Relaxed point defects in Ga2ZnGeN4 (Pmn21)

Each is one defect in a periodic cell, named by the atoms that it adds and removes. Nearby atoms may have rearranged, and its site needn't be the most stable one. Unless it was free, the lattice is the bulk crystal's, which may come from another functional.

Li in place of one Zn atom (Ga16Ge8LiN32Zn7, charge +1), loosely relaxed in r2SCAN:
64
Lattice="6.3952 5.4794 -5.1858 6.3952 -5.4794 -5.1858 -6.3952 5.4794 -5.1858" pbc="T T T"
N 6.372 4.635 -13.496
Ga 7.969 3.645 -12.954
Zn 3.239 6.399 -12.963
Ga 4.771 3.664 -12.947
N 1.402 4.495 -11.17
N 6.38 1.056 -11.095
N 4.563 3.629 -11.009
N 8.016 3.654 -11.01
N 1.648 9.087 -11.02
N 3.185 0.84 -10.903
N 9.603 0.82 -10.943
N 3.375 6.439 -10.927
Ga 8.003 1.817 -10.393
Zn 6.332 4.571 -10.374
Ge 3.157 4.702 -10.376
Ga 1.729 7.257 -10.365
Ga 1.559 1.579 -10.262
Ga 4.791 1.816 -10.32
Zn -0.014 10.016 -10.343
N 3.167 -1.018 -8.494
N 9.591 -1.002 -8.508
N 6.331 -0.884 -8.474
N 7.946 1.818 -8.453
N 3.188 4.461 -8.517
N -1.486 1.841 -8.429
N 1.526 1.823 -8.398
N -1.506 7.299 -8.409
N 1.516 7.3 -8.433
N 4.946 1.789 -8.337
N -0.016 4.624 -8.262
N 6.384 4.64 -8.331
Ga 4.78 -1.818 -7.753
Ga 7.927 -1.729 -7.827
Ge 6.497 0.829 -7.829
Zn 3.224 0.876 -7.764
Ga 4.8 3.648 -7.792
Ga 7.972 3.638 -7.789
Ga -1.607 3.667 -7.779
Ga 1.577 3.68 -7.791
Zn -3.203 6.361 -7.758
Ge 0.015 6.394 -7.781
Zn 3.217 6.383 -7.783
Ge -0.012 0.94 -7.744
N 6.981 0.406 -6.003
N 6.381 -4.479 -5.894
N 0.047 1.008 -5.877
N 4.623 -1.867 -5.844
N 1.705 3.638 -5.842
N 4.73 3.597 -5.835
N -1.697 3.681 -5.842
N 3.188 0.813 -5.735
Zn -0.003 4.605 -5.282
Ga 4.768 -3.648 -5.181
Ge 3.161 -0.983 -5.176
Ga 1.613 1.842 -5.15
Ge -3.214 4.493 -5.171
Ge 3.196 4.533 -5.186
Ga 4.636 1.832 -5.094
Ga -1.502 1.893 -5.145
Li 6.154 -1.039 -5.001
N 3.171 -1.009 -3.301
N -1.49 1.836 -3.214
N 1.53 1.872 -3.173
Ge 0.008 0.944 -2.586

Li in place of one Zn atom (Ga40Ge20LiN80Zn19, charge -1), relaxed in r2SCAN:
160
Lattice="12.7903 0 0 6.3952 -5.4794 -10.3716 6.3952 10.9588 -5.1858" pbc="T T T"
N 15.989 4.469 -13.679
N 22.383 4.469 -13.678
N 11.28 1.829 -13.609
N 14.302 1.829 -13.609
N 17.675 1.828 -13.613
N 20.697 1.828 -13.612
N 12.791 4.634 -13.519
N 19.186 4.633 -13.517
Ge 12.791 0.938 -12.959
Zn 15.993 0.898 -12.959
Zn 22.379 0.898 -12.959
Ga 11.196 3.66 -12.961
Ga 14.386 3.66 -12.962
Ga 17.591 3.651 -12.957
Ga 20.781 3.652 -12.957
Ge 12.791 6.424 -12.965
Zn 15.984 6.383 -12.967
Ge 19.185 6.419 -12.961
Zn 22.388 6.383 -12.967
Ge 19.186 0.937 -12.935
N 12.791 1.013 -11.087
N 19.186 1.032 -11.093
N 12.79 6.49 -11.087
N 19.185 6.486 -11.086
N 8.099 -1.837 -11.018
N 11.115 -1.824 -11.012
N 14.466 -1.824 -11.012
N 17.483 -1.837 -11.018
N 17.494 3.649 -11.013
N 20.876 3.648 -11.013
N 11.105 3.651 -11.015
N 14.475 3.65 -11.015
N 9.596 0.845 -10.925
N 15.985 0.844 -10.925
N 9.593 6.324 -10.926
N 15.987 6.324 -10.926
Ga 11.185 -3.655 -10.373
Ga 14.396 -3.655 -10.373
Ga 7.993 -3.632 -10.374
Ga 17.588 -3.632 -10.374
Ge 9.576 -0.949 -10.374
Zn 12.791 -0.898 -10.369
Ge 16.006 -0.95 -10.374
Li 19.186 -0.898 -10.388
Ga 11.183 1.816 -10.369
Ga 14.399 1.816 -10.369
Ga 17.601 1.799 -10.373
Ga 20.771 1.799 -10.372
Ge 9.591 4.537 -10.368
Ge 15.989 4.537 -10.368
Zn 12.79 4.581 -10.373
Zn 19.185 4.569 -10.373
Ga 11.187 7.305 -10.375
Ga 14.393 7.306 -10.375
Ga 17.582 7.299 -10.371
Ga 20.789 7.299 -10.371
N 9.597 -1.009 -8.494
N 15.985 -1.009 -8.494
N 9.594 4.471 -8.494
N 15.988 4.471 -8.494
N 7.908 -3.651 -8.421
N 11.28 -3.651 -8.423
N 14.301 -3.652 -8.423
N 17.674 -3.651 -8.421
N 7.907 1.829 -8.421
N 11.281 1.831 -8.422
N 14.301 1.83 -8.422
N 17.675 1.829 -8.421
N 11.28 7.309 -8.425
N 14.302 7.309 -8.426
N 17.676 7.308 -8.423
N 20.697 7.308 -8.423
N 6.395 -0.843 -8.329
N 12.791 -0.843 -8.33
N 12.791 4.636 -8.335
N 19.186 4.634 -8.333
Ga 7.97 -1.803 -7.8
Ga 11.192 -1.819 -7.78
Ga 14.389 -1.819 -7.78
Ga 17.612 -1.803 -7.8
Ge 6.396 0.918 -7.786
Zn 9.589 0.897 -7.784
Ge 12.791 0.941 -7.772
Zn 15.993 0.897 -7.784
Ga 7.99 3.651 -7.778
Ga 11.196 3.659 -7.776
Ga 14.386 3.659 -7.775
Ga 17.592 3.651 -7.779
Zn 9.594 6.379 -7.779
Ge 12.791 6.42 -7.774
Zn 15.988 6.378 -7.779
Ge 19.186 6.417 -7.774
Ga 7.99 9.14 -7.777
Ga 11.196 9.14 -7.779
Ga 14.385 9.14 -7.779
Ga 17.591 9.14 -7.777
N 6.395 1.017 -5.899
N 12.79 1.011 -5.899
N 6.396 6.489 -5.9
N 12.791 6.488 -5.903
N 4.705 -1.829 -5.835
N 8.085 -1.828 -5.835
N 11.105 -1.829 -5.83
N 14.475 -1.829 -5.831
N 8.083 3.651 -5.831
N 11.104 3.651 -5.832
N 14.477 3.651 -5.832
N 17.498 3.651 -5.831
N 8.083 9.129 -5.83
N 11.104 9.128 -5.832
N 14.477 9.128 -5.832
N 17.498 9.129 -5.83
N 9.594 0.845 -5.74
N 15.986 0.845 -5.74
N 9.594 6.324 -5.742
N 15.987 6.324 -5.742
Zn 6.395 -0.896 -5.199
Ge 9.591 -0.941 -5.184
Zn 12.79 -0.899 -5.186
Ge 15.99 -0.941 -5.184
Ga 4.795 1.82 -5.184
Ga 7.996 1.82 -5.184
Ga 11.188 1.822 -5.178
Ga 14.393 1.822 -5.178
Ge 9.594 4.539 -5.178
Ge 15.988 4.539 -5.178
Zn 6.396 4.576 -5.185
Zn 12.791 4.579 -5.175
Ga 8 7.299 -5.182
Ga 11.19 7.298 -5.179
Ga 14.392 7.299 -5.179
Ga 17.582 7.299 -5.183
Ge 9.595 10.021 -5.181
Ge 15.987 10.021 -5.181
Zn 6.396 10.065 -5.186
Zn 12.791 10.058 -5.184
N 3.197 -1.007 -3.308
N 9.594 -1.007 -3.308
N 9.595 4.471 -3.309
N 15.987 4.471 -3.308
N 6.395 -0.845 -3.152
N 4.882 1.83 -3.236
N 7.907 1.829 -3.235
N 11.281 1.833 -3.237
N 14.3 1.832 -3.237
N 12.791 4.638 -3.152
N 12.79 -0.845 -3.148
N 6.396 4.635 -3.149
Zn 3.192 0.906 -2.588
Ge 6.394 0.94 -2.59
Zn 9.598 0.906 -2.588
Ge 12.79 0.943 -2.586
Ga 4.797 3.661 -2.584
Ga 7.994 3.661 -2.584
Ga 11.204 3.667 -2.559
Ga 14.378 3.667 -2.559
N 6.395 1.006 -0.716
N 12.79 1.005 -0.715
N 3.197 0.842 -0.551
N 9.594 0.842 -0.551
